Crystal record: TlCuSnN2 (P-4m2)

This crystal was built from TlCuTiN2 (P-4m2; itself a randomly generated crystal) by replacing Ti by Sn.

Method
We optimised the atoms and lattice with plane-wave PBEsol in VASP, keeping the symmetry. For comparison we relaxed it with the machine-learned potential PET-OMat-S, r2SCAN (our DFT code) and LDA (our DFT code).

Computing times, on virtual CPUs of a shared Intel Xeon (Granite Rapids) server
Method | k-points | One run
PBEsol (VASP) | 11×11×6 | not given
LDA (our DFT code) | 11×11×6 | 22 s on 1 CPU
r2SCAN (our DFT code) | 11×11×6 | 80 s on 1 CPU
HSE06 (our DFT code) | 6×6×4 | 4.1 min on 1 CPU
PET-OMat-S | n/a | under 1 s on 1 CPU
One run is the wall time to compute the 5-atom cell from scratch, at fixed geometry with those k-points, plus any analysis of its bands, orbitals and charges, which differs between methods.

A machine-learned potential finds that this structure, once disturbed, distorts and gains at least 309 meV per atom. The density of states is a broadened average over interpolated bands, and can be 20% or more from the value at the Fermi level itself.

Properties
Formation energy (eV/atom): PBEsol gives 0.630, PET-OMat-S gives 0.649, r2SCAN gives 0.683, LDA gives 0.580
Volume per atom (Å³): PBEsol gives 17.65, PET-OMat-S gives 19.25, r2SCAN gives 18.10, LDA gives 17.02
Density of states at E_F (states/eV per atom): PBEsol gives 0.25, r2SCAN gives 0.25, LDA gives 0.21

It has no band gap in PBEsol, and the states at the Fermi level are mainly N p and Cu d. Local-orbital BLYP in the program SIESTA disagrees on the density of states at E_F, giving 0.49 states/eV per atom.

Stability
At 0 K, PET-OMat-S finds it unstable, with imaginary vibration at the zone centre (down to 63i cm⁻¹). In PBEsol it is unstable against its elements.

Structure
The crystal is tetragonal (P-4m2). Its primitive cell in POSCAR format:
TlCuSnN2
1.0
3.8088 0 0
0 3.8088 0
0 0 6.0828
N Sn Cu Tl
2 1 1 1
Direct
0 0.5 0.1674
0.5 0 0.8326
0.5 0.5 0
0 0 0
0 0 0.5